Relaxed structures from a DFT study of HF adsorbed on Ru(0001) precovered with 9.8 F per nm²

They can include metastable forms and reference structures, such as a clean host or a free molecule. Learned potentials proposed many of the starting structures, and made any amorphous part.

A slab (F11HRu64), relaxed in rev-vdW-DF2 with the first 32 atoms held:
76
Lattice="10.8425 0 0 -5.4212 9.3898 0 0 0 22.5" pbc="T T F"
Ru 0 1.565 6
Ru 2.711 1.565 6
Ru 5.421 1.565 6
Ru 8.132 1.565 6
Ru -1.355 3.912 6
Ru 1.355 3.912 6
Ru 4.066 3.912 6
Ru 6.777 3.912 6
Ru -2.711 6.26 6
Ru 0 6.26 6
Ru 2.711 6.26 6
Ru 5.421 6.26 6
Ru -4.066 8.607 6
Ru -1.355 8.607 6
Ru 1.355 8.607 6
Ru 4.066 8.607 6
Ru 1.355 0.783 8.138
Ru 4.066 0.783 8.138
Ru 6.777 0.783 8.138
Ru 9.487 0.783 8.138
Ru 0 3.13 8.138
Ru 2.711 3.13 8.138
Ru 5.421 3.13 8.138
Ru 8.132 3.13 8.138
Ru -1.355 5.477 8.138
Ru 1.355 5.477 8.138
Ru 4.066 5.477 8.138
Ru 6.777 5.477 8.138
Ru -2.711 7.825 8.138
Ru 0 7.825 8.138
Ru 2.711 7.825 8.138
Ru 5.421 7.825 8.138
Ru 0.001 1.563 10.264
Ru 2.716 1.564 10.273
Ru 5.428 1.559 10.264
Ru 8.131 1.555 10.251
Ru -1.352 3.914 10.261
Ru 1.356 3.91 10.315
Ru 4.07 3.92 10.27
Ru 6.781 3.911 10.285
Ru -2.713 6.268 10.285
Ru 0.008 6.261 10.28
Ru 2.718 6.256 10.271
Ru 5.422 6.258 10.269
Ru -4.063 8.603 10.265
Ru -1.357 8.596 10.319
Ru 1.358 8.609 10.27
Ru 4.072 8.6 10.297
Ru 1.341 0.804 12.317
Ru 4.071 0.841 12.329
Ru 6.792 0.791 12.322
Ru 9.479 0.805 12.3
Ru -0.062 3.108 12.322
Ru 2.786 3.099 12.344
Ru 5.403 3.111 12.293
Ru 8.166 3.09 12.283
Ru 6.773 5.432 12.315
Ru -1.371 5.471 12.32
Ru 1.357 5.539 12.341
Ru 4.085 5.495 12.336
Ru 0.072 7.783 12.349
Ru 2.695 7.816 12.304
Ru 5.473 7.818 12.32
Ru -2.805 7.814 12.375
F 1.398 3.936 13.821
F -1.295 8.594 13.82
F 9.387 2.331 13.943
F 4.168 2.411 13.953
F 1.433 7.097 13.963
F -4.178 7.654 14.025
F 6.781 0.798 14.232
F 1.351 0.98 14.216
F 4.041 5.48 14.242
F -1.492 5.458 14.349
F 7.055 5.06 14.452
H -2.764 5.243 14.579

A slab (F11HRu64), relaxed in rev-vdW-DF2 with the first 32 atoms held:
76
Lattice="10.8425 0 0 -5.4212 9.3898 0 0 0 22.5" pbc="T T F"
Ru 0 1.565 6
Ru 2.711 1.565 6
Ru 5.421 1.565 6
Ru 8.132 1.565 6
Ru -1.355 3.912 6
Ru 1.355 3.912 6
Ru 4.066 3.912 6
Ru 6.777 3.912 6
Ru -2.711 6.26 6
Ru 0 6.26 6
Ru 2.711 6.26 6
Ru 5.421 6.26 6
Ru -4.066 8.607 6
Ru -1.355 8.607 6
Ru 1.355 8.607 6
Ru 4.066 8.607 6
Ru 1.355 0.783 8.138
Ru 4.066 0.783 8.138
Ru 6.777 0.783 8.138
Ru 9.487 0.783 8.138
Ru 0 3.13 8.138
Ru 2.711 3.13 8.138
Ru 5.421 3.13 8.138
Ru 8.132 3.13 8.138
Ru -1.355 5.477 8.138
Ru 1.355 5.477 8.138
Ru 4.066 5.477 8.138
Ru 6.777 5.477 8.138
Ru -2.711 7.825 8.138
Ru 0 7.825 8.138
Ru 2.711 7.825 8.138
Ru 5.421 7.825 8.138
Ru 0.004 1.565 10.268
Ru 2.714 1.562 10.311
Ru 5.424 1.563 10.265
Ru 8.141 1.565 10.292
Ru -1.355 3.909 10.267
Ru 1.352 3.906 10.261
Ru 4.064 3.916 10.28
Ru 6.78 3.915 10.27
Ru -2.714 6.251 10.29
Ru 0.003 6.262 10.282
Ru 2.718 6.267 10.259
Ru 5.436 6.258 10.317
Ru -4.066 8.608 10.286
Ru -1.357 8.603 10.268
Ru 1.365 8.606 10.251
Ru 4.065 8.603 10.264
Ru 4.127 0.741 12.336
Ru 1.307 0.78 12.343
Ru 6.761 0.767 12.297
Ru 9.53 0.763 12.302
Ru -0.026 3.141 12.322
Ru 5.406 3.108 12.319
Ru 2.683 3.174 12.331
Ru 8.11 3.159 12.313
Ru -1.31 5.496 12.312
Ru 1.407 5.461 12.28
Ru 4.022 5.474 12.33
Ru -2.697 7.813 12.338
Ru 2.694 7.839 12.322
Ru 0.015 7.861 12.291
Ru 5.408 7.872 12.335
Ru 6.851 5.396 12.401
F 2.704 1.549 13.848
F 5.446 6.269 13.842
F 0.072 9.34 13.939
F 10.731 0.085 13.96
F 7.666 4.246 14.031
F 2.572 4.764 13.951
F 5.24 3.049 14.216
F 2.681 7.835 14.232
F -2.722 7.858 14.241
F -0.073 3.282 14.356
F -0.867 5.463 14.436
H -0.516 4.472 14.57

A slab (F11HRu64), relaxed in rev-vdW-DF2 with the first 32 atoms held:
76
Lattice="10.8425 0 0 -5.4212 9.3898 0 0 0 22.5" pbc="T T F"
Ru 0 1.565 6
Ru 2.711 1.565 6
Ru 5.421 1.565 6
Ru 8.132 1.565 6
Ru -1.355 3.912 6
Ru 1.355 3.912 6
Ru 4.066 3.912 6
Ru 6.777 3.912 6
Ru -2.711 6.26 6
Ru 0 6.26 6
Ru 2.711 6.26 6
Ru 5.421 6.26 6
Ru -4.066 8.607 6
Ru -1.355 8.607 6
Ru 1.355 8.607 6
Ru 4.066 8.607 6
Ru 1.355 0.783 8.138
Ru 4.066 0.783 8.138
Ru 6.777 0.783 8.138
Ru 9.487 0.783 8.138
Ru 0 3.13 8.138
Ru 2.711 3.13 8.138
Ru 5.421 3.13 8.138
Ru 8.132 3.13 8.138
Ru -1.355 5.477 8.138
Ru 1.355 5.477 8.138
Ru 4.066 5.477 8.138
Ru 6.777 5.477 8.138
Ru -2.711 7.825 8.138
Ru 0 7.825 8.138
Ru 2.711 7.825 8.138
Ru 5.421 7.825 8.138
Ru -0.003 1.558 10.273
Ru 2.707 1.559 10.27
Ru 5.422 1.569 10.272
Ru 8.14 1.563 10.294
Ru -1.349 3.909 10.271
Ru 1.359 3.913 10.28
Ru 4.075 3.907 10.268
Ru 6.772 3.906 10.261
Ru -2.707 6.261 10.269
Ru -0.003 6.257 10.308
Ru 2.714 6.265 10.27
Ru 5.428 6.263 10.292
Ru -4.068 8.602 10.275
Ru -1.35 8.609 10.283
Ru 1.364 8.604 10.269
Ru 4.071 8.605 10.276
Ru 1.378 0.793 12.3
Ru 4.07 0.784 12.343
Ru 6.748 0.771 12.301
Ru 9.492 0.78 12.332
Ru -0.002 3.113 12.331
Ru 2.718 3.126 12.314
Ru 5.428 3.137 12.327
Ru 8.121 3.159 12.304
Ru -1.41 5.446 12.338
Ru 6.806 5.449 12.303
Ru 1.412 5.458 12.342
Ru 4.038 5.46 12.3
Ru -2.722 7.822 12.331
Ru 2.716 7.829 12.327
Ru 5.421 7.82 12.334
Ru 0.013 7.87 12.332
F -0.006 6.232 13.844
F 5.499 0.064 13.936
F 2.623 1.455 13.937
F 8.047 4.655 13.943
F 2.8 4.761 13.939
F 5.422 3.143 14.235
F 0.029 3.208 14.231
F -2.624 7.786 14.23
F 2.575 7.758 14.227
F 9.634 0.621 14.396
F 5.351 8.021 14.397
H 4.747 8.996 14.553
